Relaxed surfaces of Dy2O3 (Ia-3)

Miller indices refer to the conventional cell with roughly a = 10.6 Å. A slab's termination, or an adsorbate's site, needn't be the most stable one. Unless it was free, the lattice is the bulk crystal's, which may come from another functional.

A (111) slab (48 Dy and 72 O atoms), relaxed in RPBE:
120
Lattice="15.2209 0 0 7.6104 13.1817 0 0 0 23.6925" pbc="T T F"
O 5.792 3.325 7.766
O 9.445 3.354 7.766
O 7.594 6.503 7.766
O 7.829 0.047 8.08
O 3.736 6.378 8.08
O 11.266 6.757 8.08
O 17.236 3.554 8.237
O 15.405 6.656 8.219
O 9.681 9.66 8.237
O 13.283 9.694 8.219
O 16.975 10.013 8.219
O 18.746 13.15 8.237
Dy 7.61 4.394 8.504
Dy 13.306 7.444 8.596
Dy 17.342 7.801 8.596
Dy 15.015 11.118 8.596
Dy 6.054 1.315 8.677
Dy 11.055 4.585 8.677
Dy 5.723 7.281 8.677
Dy 9.519 1.375 8.807
Dy 4.042 4.251 8.807
Dy 15.324 4.47 8.829
Dy 9.271 7.556 8.807
Dy 11.43 10.858 8.829
Dy 18.909 11.036 8.829
Dy 12.998 0.905 9.05
Dy 1.896 1.473 9.05
O 14.897 2.136 9.124
Dy 7.938 10.804 9.05
O 21.144 11.833 9.124
O 9.623 12.395 9.124
O 13.2 5.16 9.45
O 19.373 8.851 9.45
O 13.09 12.352 9.45
O 4.038 1.926 9.599
O 11.534 2.534 9.599
O 7.259 8.721 9.599
O 7.535 2.361 9.883
O 9.409 5.345 9.883
O 5.888 5.476 9.883
O 16.978 7.686 10.79
O 13.388 7.817 10.79
O 15.297 10.86 10.79
O 15.566 4.458 11.022
O 11.299 10.653 11.022
O 18.797 11.252 11.022
O 9.673 0.843 11.184
O 13.215 0.819 11.246
O 1.712 1.328 11.246
O 3.504 4.383 11.184
O 9.654 7.956 11.184
O 7.904 11.035 11.246
Dy 13.565 5.594 11.631
Dy 18.815 8.95 11.631
Dy 13.283 11.819 11.631
Dy 14.898 2.335 11.662
Dy 20.97 11.735 11.662
Dy 9.794 12.293 11.662
Dy 3.805 2.197 11.846
Dy 11.416 2.197 11.846
Dy 7.61 8.788 11.846
Dy 15.221 8.788 11.846
Dy 7.933 2.058 12.03
Dy 5.427 5.282 12.03
Dy 9.472 5.841 12.03
Dy 17.159 5.757 12.062
Dy 11.627 8.625 12.062
Dy 16.877 11.981 12.062
O 5.898 3.066 12.447
O 9.617 3.575 12.447
O 7.316 6.541 12.447
O 4.107 0.011 12.508
O 13.158 3.551 12.508
O 5.567 9.62 12.508
O 11.644 6.324 12.671
O 19.143 6.922 12.671
O 14.875 13.117 12.671
O 15.145 6.715 12.902
O 17.054 9.758 12.902
O 13.464 9.89 12.902
O 15.296 2.033 13.809
O 9.333 12.1 13.809
O 21.033 12.231 13.809
O 11.298 1.86 14.093
O 3.572 2.468 14.093
O 7.962 8.854 14.093
O 17.352 5.223 14.242
O 11.069 8.724 14.242
O 17.242 12.416 14.242
O 7.935 2.258 14.568
Dy 5.715 2.921 14.642
Dy 9.834 3.489 14.642
O 5.598 5.181 14.568
O 9.298 5.743 14.568
Dy 7.283 6.772 14.642
Dy 3.569 0.143 14.886
Dy 13.313 3.019 14.886
Dy 11.533 6.54 14.863
Dy 19.011 6.718 14.863
Dy 5.95 10.02 14.886
Dy 15.118 13.106 14.863
Dy 16.777 3.079 15.015
Dy 9.498 10.295 15.015
Dy 19.387 12.99 15.015
Dy 15.427 6.458 15.097
Dy 13.1 9.775 15.097
Dy 17.136 10.131 15.097
Dy 0 0 15.188
O 5.596 0.84 15.456
O 11.695 4.426 15.456
O 13.467 7.563 15.473
O 5.54 7.916 15.456
O 17.159 7.881 15.473
O 15.037 10.919 15.473
O 15.002 4.347 15.613
O 19.176 10.819 15.613
O 11.484 11.198 15.613
O 13.386 1.04 15.926
O 1.818 1.069 15.926
O 7.627 11.072 15.926

A (111) slab with H added as an adsorbate (48 Dy, 1 H and 72 O atoms, net moment 1 μB), relaxed in RPBE with the first 74 atoms held:
121
Lattice="15.2209 0 0 7.6104 13.1817 0 0 0 23.6925" pbc="T T F"
O 5.792 3.325 6.516
O 9.445 3.354 6.516
O 7.594 6.503 6.516
O 7.829 0.047 6.83
O 3.736 6.378 6.83
O 11.266 6.757 6.83
O 17.236 3.554 6.987
O 15.405 6.656 6.969
O 9.681 9.66 6.987
O 13.283 9.694 6.969
O 16.975 10.013 6.969
O 18.746 13.15 6.987
Dy 7.61 4.394 7.254
Dy 13.306 7.444 7.346
Dy 17.342 7.801 7.346
Dy 15.015 11.118 7.346
Dy 6.054 1.315 7.427
Dy 11.055 4.585 7.427
Dy 5.723 7.281 7.427
Dy 9.519 1.375 7.557
Dy 4.042 4.251 7.557
Dy 15.324 4.47 7.579
Dy 9.271 7.556 7.557
Dy 11.43 10.858 7.579
Dy 18.909 11.036 7.579
Dy 12.998 0.905 7.8
Dy 1.896 1.473 7.8
Dy 7.938 10.804 7.8
O 14.897 2.136 7.874
O 21.144 11.833 7.874
O 9.623 12.395 7.874
O 13.2 5.16 8.2
O 19.373 8.851 8.2
O 13.09 12.352 8.2
O 4.038 1.926 8.349
O 11.534 2.534 8.349
O 7.259 8.721 8.349
O 7.535 2.361 8.633
O 9.409 5.345 8.633
O 5.888 5.476 8.633
O 16.978 7.686 9.54
O 13.388 7.817 9.54
O 15.297 10.86 9.54
O 15.566 4.458 9.772
O 11.299 10.653 9.772
O 18.797 11.252 9.772
O 9.673 0.843 9.934
O 3.504 4.383 9.934
O 9.654 7.956 9.934
O 13.215 0.819 9.996
O 1.712 1.328 9.996
O 7.904 11.035 9.996
Dy 14.898 2.335 10.412
Dy 13.565 5.594 10.381
Dy 18.815 8.95 10.381
Dy 20.97 11.735 10.412
Dy 13.283 11.819 10.381
Dy 9.794 12.293 10.412
Dy 3.805 2.197 10.596
Dy 11.416 2.197 10.596
Dy 7.61 8.788 10.596
Dy 15.221 8.788 10.596
Dy 7.933 2.058 10.78
Dy 5.427 5.282 10.78
Dy 9.472 5.841 10.78
Dy 17.159 5.757 10.812
Dy 11.627 8.625 10.812
Dy 16.877 11.981 10.812
O 5.898 3.066 11.197
O 9.617 3.575 11.197
O 7.316 6.541 11.197
O 4.107 0.011 11.258
O 13.158 3.551 11.258
O 5.567 9.62 11.258
O 11.647 6.329 11.424
O 19.122 6.912 11.443
O 14.879 13.114 11.422
O 17.05 9.769 11.646
O 15.128 6.73 11.655
O 13.457 9.897 11.654
O 15.359 2.022 12.602
O 9.327 12.143 12.569
O 21.026 12.25 12.561
O 11.294 1.86 12.847
O 7.954 8.866 12.846
O 3.527 2.4 12.855
O 17.302 5.209 12.952
O 11.056 8.737 12.993
O 17.251 12.423 12.988
O 5.638 5.191 13.207
O 7.92 2.267 13.344
O 9.306 5.746 13.307
Dy 5.681 2.944 13.439
Dy 9.822 3.494 13.397
Dy 7.276 6.754 13.389
Dy 3.64 0.113 13.55
Dy 13.311 3.028 13.627
Dy 11.521 6.544 13.614
Dy 5.928 9.983 13.635
Dy 15.143 13.114 13.612
Dy 19.016 6.643 13.689
Dy 16.823 3.243 13.803
Dy 13.102 9.78 13.846
Dy 17.135 10.109 13.84
Dy 9.482 10.3 13.757
Dy 19.351 12.99 13.776
Dy 22.729 13.156 13.828
Dy 15.408 6.491 13.852
O 5.596 0.797 14.156
O 11.697 4.428 14.199
O 13.454 7.583 14.232
O 5.532 7.897 14.207
O 17.156 7.878 14.195
O 15.042 10.916 14.215
O 14.977 4.373 14.341
O 19.173 10.819 14.354
O 11.474 11.212 14.35
O 13.38 1.033 14.669
O 7.605 11.094 14.652
O 1.819 1.02 14.882
H 1.93 0.972 15.844

A (111) slab with H added as an adsorbate (48 Dy, 1 H and 72 O atoms), relaxed in RPBE with the first 74 atoms held:
121
Lattice="15.2209 0 0 7.6104 13.1817 0 0 0 23.6925" pbc="T T F"
O 5.792 3.325 6.516
O 9.445 3.354 6.516
O 7.594 6.503 6.516
O 7.829 0.047 6.83
O 3.736 6.378 6.83
O 11.266 6.757 6.83
O 17.236 3.554 6.987
O 15.405 6.656 6.969
O 9.681 9.66 6.987
O 13.283 9.694 6.969
O 16.975 10.013 6.969
O 18.746 13.15 6.987
Dy 7.61 4.394 7.254
Dy 13.306 7.444 7.346
Dy 17.342 7.801 7.346
Dy 15.015 11.118 7.346
Dy 6.054 1.315 7.427
Dy 11.055 4.585 7.427
Dy 5.723 7.281 7.427
Dy 9.519 1.375 7.557
Dy 4.042 4.251 7.557
Dy 15.324 4.47 7.579
Dy 9.271 7.556 7.557
Dy 11.43 10.858 7.579
Dy 18.909 11.036 7.579
Dy 12.998 0.905 7.8
Dy 1.896 1.473 7.8
Dy 7.938 10.804 7.8
O 14.897 2.136 7.874
O 21.144 11.833 7.874
O 9.623 12.395 7.874
O 13.2 5.16 8.2
O 19.373 8.851 8.2
O 13.09 12.352 8.2
O 4.038 1.926 8.349
O 11.534 2.534 8.349
O 7.259 8.721 8.349
O 7.535 2.361 8.633
O 9.409 5.345 8.633
O 5.888 5.476 8.633
O 16.978 7.686 9.54
O 13.388 7.817 9.54
O 15.297 10.86 9.54
O 15.566 4.458 9.772
O 11.299 10.653 9.772
O 18.797 11.252 9.772
O 9.673 0.843 9.934
O 3.504 4.383 9.934
O 9.654 7.956 9.934
O 13.215 0.819 9.996
O 1.712 1.328 9.996
O 7.904 11.035 9.996
Dy 14.898 2.335 10.412
Dy 13.565 5.594 10.381
Dy 18.815 8.95 10.381
Dy 20.97 11.735 10.412
Dy 13.283 11.819 10.381
Dy 9.794 12.293 10.412
Dy 3.805 2.197 10.596
Dy 11.416 2.197 10.596
Dy 7.61 8.788 10.596
Dy 15.221 8.788 10.596
Dy 7.933 2.058 10.78
Dy 5.427 5.282 10.78
Dy 9.472 5.841 10.78
Dy 17.159 5.757 10.812
Dy 11.627 8.625 10.812
Dy 16.877 11.981 10.812
O 5.898 3.066 11.197
O 9.617 3.575 11.197
O 7.316 6.541 11.197
O 4.107 0.011 11.258
O 13.158 3.551 11.258
O 5.567 9.62 11.258
O 11.658 6.335 11.431
O 14.882 13.104 11.423
O 19.105 6.921 11.452
O 15.195 6.673 11.713
O 17.045 9.75 11.65
O 13.471 9.879 11.659
O 15.286 2.001 12.583
O 9.331 12.074 12.561
O 21.019 12.219 12.571
H 3.09 4.277 12.796
O 7.963 8.842 12.845
O 11.302 1.857 12.852
O 3.52 2.569 12.866
O 17.616 4.978 12.978
O 11.073 8.736 12.991
O 17.242 12.392 12.996
O 7.926 2.247 13.277
O 5.583 5.208 13.252
O 9.316 5.738 13.268
Dy 5.753 2.933 13.425
Dy 9.823 3.487 13.409
Dy 7.307 6.754 13.407
Dy 3.566 0.101 13.632
Dy 13.285 3.005 13.616
Dy 11.478 6.543 13.624
Dy 5.949 10.015 13.624
Dy 15.124 13.109 13.619
Dy 19.09 6.778 13.676
Dy 17.123 10.122 13.834
Dy 9.49 10.266 13.778
Dy 19.363 12.981 13.784
Dy 16.707 2.945 13.911
Dy 15.297 6.517 13.929
Dy 13.087 9.794 13.852
Dy 22.794 13.125 13.926
O 5.579 0.836 14.15
O 11.705 4.434 14.185
O 17.127 7.804 14.177
O 5.573 7.922 14.238
O 15.033 10.908 14.221
O 15.027 4.373 14.33
O 13.436 7.582 14.283
O 19.162 10.786 14.349
O 11.479 11.204 14.366
O 1.802 0.966 14.712
O 13.382 1.033 14.674
O 7.609 11.045 14.677

A (111) slab with H added as an adsorbate (48 Dy, 1 H and 72 O atoms, net moment 0.9 μB), relaxed in RPBE with the first 74 atoms held:
121
Lattice="15.2209 0 0 7.6104 13.1817 0 0 0 23.6925" pbc="T T F"
O 5.792 3.325 6.516
O 9.445 3.354 6.516
O 7.594 6.503 6.516
O 7.829 0.047 6.83
O 3.736 6.378 6.83
O 11.266 6.757 6.83
O 17.236 3.554 6.987
O 15.405 6.656 6.969
O 9.681 9.66 6.987
O 13.283 9.694 6.969
O 16.975 10.013 6.969
O 18.746 13.15 6.987
Dy 7.61 4.394 7.254
Dy 13.306 7.444 7.346
Dy 17.342 7.801 7.346
Dy 15.015 11.118 7.346
Dy 6.054 1.315 7.427
Dy 11.055 4.585 7.427
Dy 5.723 7.281 7.427
Dy 9.519 1.375 7.557
Dy 4.042 4.251 7.557
Dy 15.324 4.47 7.579
Dy 9.271 7.556 7.557
Dy 11.43 10.858 7.579
Dy 18.909 11.036 7.579
Dy 12.998 0.905 7.8
Dy 1.896 1.473 7.8
Dy 7.938 10.804 7.8
O 14.897 2.136 7.874
O 21.144 11.833 7.874
O 9.623 12.395 7.874
O 13.2 5.16 8.2
O 19.373 8.851 8.2
O 13.09 12.352 8.2
O 4.038 1.926 8.349
O 11.534 2.534 8.349
O 7.259 8.721 8.349
O 7.535 2.361 8.633
O 9.409 5.345 8.633
O 5.888 5.476 8.633
O 16.978 7.686 9.54
O 13.388 7.817 9.54
O 15.297 10.86 9.54
O 15.566 4.458 9.772
O 11.299 10.653 9.772
O 18.797 11.252 9.772
O 9.673 0.843 9.934
O 3.504 4.383 9.934
O 9.654 7.956 9.934
O 13.215 0.819 9.996
O 1.712 1.328 9.996
O 7.904 11.035 9.996
Dy 14.898 2.335 10.412
Dy 13.565 5.594 10.381
Dy 18.815 8.95 10.381
Dy 20.97 11.735 10.412
Dy 13.283 11.819 10.381
Dy 9.794 12.293 10.412
Dy 3.805 2.197 10.596
Dy 11.416 2.197 10.596
Dy 7.61 8.788 10.596
Dy 15.221 8.788 10.596
Dy 7.933 2.058 10.78
Dy 5.427 5.282 10.78
Dy 9.472 5.841 10.78
Dy 17.159 5.757 10.812
Dy 11.627 8.625 10.812
Dy 16.877 11.981 10.812
O 5.898 3.066 11.197
O 9.617 3.575 11.197
O 7.316 6.541 11.197
O 4.107 0.011 11.258
O 13.158 3.551 11.258
O 5.567 9.62 11.258
O 11.653 6.328 11.429
O 14.883 13.11 11.42
O 19.099 6.914 11.463
O 17.042 9.76 11.642
O 15.181 6.679 11.712
O 13.465 9.881 11.658
O 15.291 2.015 12.596
O 9.327 12.067 12.552
O 21.011 12.22 12.564
O 11.295 1.854 12.847
H 3.058 4.251 12.759
O 7.96 8.842 12.841
O 3.511 2.556 12.854
O 17.581 4.955 12.922
O 11.067 8.725 12.993
O 17.241 12.4 12.996
O 5.626 5.208 13.196
O 7.928 2.255 13.332
O 9.313 5.741 13.299
Dy 5.714 2.941 13.449
Dy 9.826 3.482 13.4
Dy 7.293 6.751 13.393
Dy 3.56 0.098 13.632
Dy 13.299 3.005 13.616
Dy 11.491 6.536 13.617
Dy 5.938 10.002 13.627
Dy 15.119 13.109 13.613
Dy 19.086 6.71 13.734
Dy 17.125 10.112 13.829
Dy 9.478 10.27 13.772
Dy 19.367 12.978 13.779
Dy 15.305 6.511 13.933
Dy 13.085 9.79 13.853
Dy 22.795 13.134 13.917
Dy 16.733 2.967 13.97
O 5.575 0.821 14.134
O 11.7 4.428 14.193
O 17.13 7.806 14.151
O 5.565 7.908 14.238
O 15.031 10.905 14.219
O 15.013 4.373 14.327
O 13.435 7.578 14.287
O 19.159 10.793 14.351
O 11.472 11.194 14.364
O 1.799 0.951 14.708
O 13.379 1.032 14.674
O 7.602 11.043 14.67

A (111) slab (64 Dy and 96 O atoms), relaxed in r2SCAN:
160
Lattice="14.9876 0 0 7.4938 12.9796 0 0 0 26.6221" pbc="T T F"
O 5.686 3.263 7.739
O 9.319 3.293 7.739
O 7.477 6.424 7.739
O 7.72 0.041 8.062
O 3.669 6.274 8.062
O 11.092 6.665 8.062
O 16.966 3.48 8.234
O 15.173 6.552 8.206
O 9.518 9.527 8.234
O 13.075 9.543 8.206
O 16.715 9.864 8.206
O 18.479 12.953 8.234
Dy 7.494 4.327 8.47
Dy 5.96 1.289 8.64
Dy 10.892 4.517 8.64
Dy 5.63 7.174 8.64
Dy 13.104 7.331 8.563
Dy 17.074 7.683 8.563
Dy 14.785 10.945 8.563
Dy 9.368 1.362 8.794
Dy 3.989 4.186 8.794
Dy 15.089 4.406 8.814
Dy 9.124 7.432 8.794
Dy 11.259 10.689 8.814
Dy 18.615 10.864 8.814
Dy 12.796 0.901 9.063
Dy 1.876 1.447 9.063
Dy 7.809 10.631 9.063
O 14.678 2.108 9.185
O 20.81 11.657 9.185
O 9.475 12.194 9.185
O 12.998 5.087 9.415
O 19.07 8.713 9.415
O 12.894 12.159 9.415
O 3.983 1.887 9.591
O 11.362 2.506 9.591
O 7.137 8.587 9.591
O 7.434 2.338 9.793
O 9.246 5.269 9.793
O 5.801 5.373 9.793
O 16.706 7.569 10.726
O 13.19 7.706 10.726
O 15.067 10.683 10.726
O 15.319 4.398 10.98
O 11.137 10.493 10.98
O 18.506 11.068 10.98
O 9.534 0.814 11.111
O 3.432 4.316 11.111
O 9.516 7.849 11.111
O 13.016 0.813 11.243
O 1.69 1.3 11.243
O 7.775 10.866 11.243
Dy 14.693 2.314 11.601
Dy 13.344 5.541 11.574
Dy 18.505 8.786 11.574
Dy 13.114 11.633 11.574
Dy 20.625 11.568 11.601
Dy 9.645 12.078 11.601
Dy 3.782 2.209 11.791
Dy 11.184 2.171 11.791
Dy 7.516 8.6 11.791
Dy 14.988 8.653 11.78
Dy 7.757 2.047 11.953
Dy 5.388 5.238 11.953
Dy 9.336 5.695 11.953
Dy 16.904 5.686 11.971
Dy 11.459 8.477 11.971
Dy 16.599 11.796 11.971
O 5.78 3.055 12.326
O 9.452 3.479 12.326
O 7.249 6.446 12.326
O 4.056 0.01 12.465
O 12.951 3.507 12.465
O 5.474 9.463 12.465
O 11.467 6.247 12.557
O 18.831 6.807 12.557
O 14.664 12.905 12.557
O 14.912 6.632 12.838
O 16.776 9.598 12.838
O 13.275 9.729 12.838
O 15.063 2.021 13.785
O 9.206 11.903 13.785
O 20.693 12.035 13.785
O 11.144 1.846 14.065
O 3.52 2.406 14.065
O 7.817 8.728 14.065
O 17.024 5.146 14.157
O 10.932 8.643 14.157
O 17.007 12.17 14.157
O 7.738 2.207 14.296
O 5.536 5.175 14.296
O 9.207 5.598 14.296
Dy 3.528 0.176 14.651
Dy 5.651 2.958 14.669
Dy 13.071 2.968 14.651
Dy 9.6 3.415 14.669
Dy 7.23 6.606 14.669
Dy 5.882 9.836 14.651
Dy 0 0 14.842
Dy 7.472 0.053 14.831
Dy 11.205 6.444 14.831
Dy 3.804 6.482 14.831
Dy 16.631 3.112 15.048
Dy 15.282 6.339 15.021
Dy 12.837 9.555 15.021
Dy 9.367 10 15.048
Dy 16.844 10.065 15.021
Dy 18.964 12.847 15.048
O 13.298 7.353 15.379
O 16.959 7.84 15.379
O 14.706 10.767 15.379
O 5.472 0.804 15.512
O 11.555 4.337 15.512
O 5.454 7.839 15.512
O 14.656 4.255 15.642
O 18.963 10.565 15.642
O 11.344 11.14 15.642
O 1.798 0.947 15.896
O 13.269 1.084 15.896
O 7.415 10.949 15.896
O 9.186 3.28 16.83
O 5.742 3.384 16.83
O 7.553 6.315 16.83
O 7.851 0.066 17.031
O 3.626 6.147 17.031
O 11.005 6.766 17.031
O 16.977 3.566 17.207
O 9.587 9.474 17.207
O 18.398 12.92 17.207
O 15.297 6.545 17.437
O 13.007 9.439 17.437
O 16.659 9.975 17.437
Dy 13.111 7.206 17.559
Dy 17.179 7.752 17.559
Dy 14.673 11.001 17.559
Dy 5.863 1.221 17.828
Dy 14.886 4.247 17.808
Dy 10.999 4.467 17.828
Dy 5.62 7.291 17.828
Dy 18.854 10.769 17.808
Dy 11.222 10.944 17.808
Dy 9.357 1.479 17.982
Dy 4.096 4.136 17.982
Dy 9.028 7.364 17.982
Dy 12.901 0.971 18.06
Dy 1.884 1.322 18.06
Dy 7.697 10.687 18.06
Dy 7.494 4.327 18.152
O 14.802 2.101 18.416
O 13.009 5.174 18.388
O 18.99 8.68 18.388
O 20.754 11.768 18.416
O 9.406 12.09 18.416
O 12.963 12.106 18.388
O 3.895 1.988 18.56
O 11.318 2.379 18.56
O 7.268 8.612 18.56
O 7.511 2.229 18.883
O 5.669 5.36 18.883
O 9.301 5.39 18.883

A (332) slab (80 Dy and 120 O atoms), relaxed in r2SCAN with the first 78 atoms held:
200
Lattice="14.9876 0 0 0 17.5745 0 0 0 27.3235" pbc="T T F"
Dy 3.99 15.873 11.538
Dy 5.864 12.885 11.663
O 12.96 16.885 11.841
O 2.037 8.135 12.02
Dy 1.873 13.093 12.029
Dy 9.367 13.093 12.029
O 5.543 8.209 12.15
O 9.213 8.604 12.08
Dy 12.871 12.678 12.103
O 0.086 5.005 12.189
Dy 7.25 9.69 12.227
O 14.756 13.896 12.227
O 9.29 17.083 12.191
O 5.784 17.23 12.165
O 3.515 5.416 12.372
Dy 3.747 9.586 12.448
Dy 11.241 9.586 12.448
O 11.327 14.298 12.427
O 11.155 4.874 12.468
O 3.979 13.756 12.523
O 1.71 1.942 12.73
O 13.192 2.089 12.704
O 7.726 5.276 12.668
Dy 0.243 9.482 12.668
O 1.951 10.963 12.745
O 7.408 14.167 12.706
Dy 9.611 6.494 12.792
O 13.268 10.568 12.815
Dy 5.62 6.079 12.866
Dy 13.114 6.079 12.866
O 5.457 11.037 12.875
O 9.521 2.287 13.054
Dy 1.63 6.287 13.233
Dy 3.504 3.299 13.357
O 11.558 7.579 13.486
O 0.318 16.453 13.527
Dy 0 3.195 13.577
Dy 7.494 3.195 13.577
O 14.67 7.512 13.627
O 3.429 16.387 13.668
Dy 11.484 3.092 13.797
Dy 13.357 0.104 13.922
O 5.466 4.104 14.101
Dy 1.873 0.311 14.289
Dy 9.367 0.311 14.289
O 9.531 12.928 14.279
O 1.719 13.397 14.339
O 13.278 4.448 14.424
O 7.58 9.798 14.448
O 13.036 13.002 14.409
Dy 5.377 17.471 14.362
O 7.262 1.115 14.486
O 1.796 4.302 14.45
Dy 14.744 14.483 14.487
O 11.009 10.209 14.631
O 3.833 1.517 14.687
O 3.661 9.667 14.727
Dy 3.747 14.379 14.707
Dy 11.241 14.379 14.707
O 11.472 0.975 14.783
O 0.232 10.069 14.927
Dy 7.737 14.275 14.927
O 14.902 1.386 14.966
O 9.203 6.735 14.99
O 5.698 6.882 14.964
O 9.445 15.756 15.005
Dy 5.62 10.872 15.125
Dy 13.114 10.872 15.125
Dy 2.117 11.288 15.052
O 5.774 15.361 15.075
O 12.95 15.83 15.135
O 2.028 7.08 15.313
Dy 9.124 11.08 15.492
Dy 10.997 8.092 15.617
O 4.065 12.372 15.746
O 7.812 3.671 15.787
Dy 0 7.988 15.837
Dy 7.494 7.988 15.837
O 14.969 12.973 7.709
O 3.545 13.405 7.981
O 11.092 12.813 8.075
O 7.646 13.22 8.083
O 13.163 9.877 8.264
O 1.801 9.955 8.278
Dy 9.695 14.29 8.378
Dy 5.585 13.89 8.479
Dy 13.116 13.944 8.485
O 9.468 10.189 8.703
Dy 1.499 14.145 8.741
Dy 14.921 11.072 8.82
Dy 3.328 11.314 8.914
O 11.444 15.413 8.961
Dy 7.641 11.213 9.112
O 0.24 6.81 9.153
Dy 11.495 10.97 9.208
O 3.498 6.809 9.336
O 14.637 15.243 9.268
Dy 13.453 8.11 9.512
O 5.487 12.047 9.554
Dy 1.852 8.246 9.683
O 1.744 3.758 9.843
O 9.485 3.442 9.908
O 13.073 3.456 9.869
Dy 9.381 8.35 9.89
O 7.195 9.065 9.897
O 1.717 12.292 9.933
O 13.262 12.319 9.918
O 7.486 0.237 9.976
Dy 14.786 4.865 10.019
Dy 5.297 7.878 9.969
O 3.881 9.562 10.205
O 3.69 0.172 10.308
O 11.085 0.714 10.31
Dy 11.265 4.648 10.301
Dy 3.618 4.849 10.271
O 11.462 8.866 10.333
O 9.447 6.196 10.419
O 9.15 14.659 10.43
O 5.7 14.849 10.382
O 0.211 0.594 10.471
Dy 7.788 4.658 10.539
O 5.819 5.728 10.499
O 14.908 9.356 10.465
Dy 13.126 1.351 10.638
Dy 2.085 1.673 10.588
O 12.888 6.195 10.624
Dy 5.622 1.204 10.689
O 2.072 15.049 10.781
Dy 9.148 1.483 10.878
Dy 11.068 16.15 10.995
O 4.107 2.838 11.232
O 7.798 11.632 11.235
Dy 0.021 16.039 11.237
Dy 7.548 16.025 11.259
O 7.12 2.741 11.422
O 10.867 11.554 11.41
O 7.152 12.324 15.885
O 10.895 3.572 15.95
Dy 3.966 7.891 16.011
Dy 5.874 4.862 16.191
O 12.949 8.876 16.347
O 2.116 0.136 16.52
Dy 7.192 1.712 16.635
Dy 9.383 5.077 16.608
O 5.539 0.185 16.748
O 9.135 0.655 16.652
Dy 12.873 4.587 16.715
Dy 1.841 5.04 16.67
O 9.274 9.115 16.707
O 5.786 9.245 16.692
O 0.068 14.553 16.687
O 14.752 5.866 16.77
O 3.528 15.036 16.829
Dy 11.341 1.506 16.903
Dy 3.711 1.683 16.852
O 11.277 6.3 16.948
O 11.1 14.431 16.939
Dy 0.211 1.446 17.135
O 3.999 5.75 17.055
O 13.266 2.47 17.177
O 1.926 2.905 17.225
O 7.383 6.226 17.228
O 1.705 11.545 17.216
O 13.227 11.668 17.189
O 7.772 14.89 17.247
Dy 9.676 16.067 17.187
O 5.455 2.987 17.25
Dy 5.6 15.567 17.281
O 9.472 11.933 17.535
Dy 13.119 15.686 17.478
Dy 1.534 15.762 17.649
O 11.474 17.136 17.83
O 0.345 8.458 17.984
Dy 7.384 12.697 18.022
Dy 3.506 12.885 17.98
O 14.774 17.088 18.014
O 3.455 8.35 18.154
Dy 11.606 12.62 18.202
Dy 14.983 12.818 18.305
O 5.512 13.713 18.441
Dy 13.352 9.697 18.54
Dy 1.826 9.993 18.672
O 9.405 5.058 18.817
Dy 5.431 9.518 18.849
Dy 9.401 9.919 18.755
O 12.968 5.09 18.862
O 1.767 5.755 18.925
Dy 14.655 6.486 18.902
O 1.816 13.974 18.866
O 13.175 13.976 18.865
Dy 3.775 6.477 19.035
O 7.305 10.704 19.004
Dy 11.282 6.425 19.122
O 3.841 10.953 19.076
O 11.395 10.634 19.161
Dy 7.817 6.467 19.314
O 0.014 10.899 19.42
O 9.373 7.834 19.49
O 12.936 7.785 19.504
O 5.761 7.386 19.662
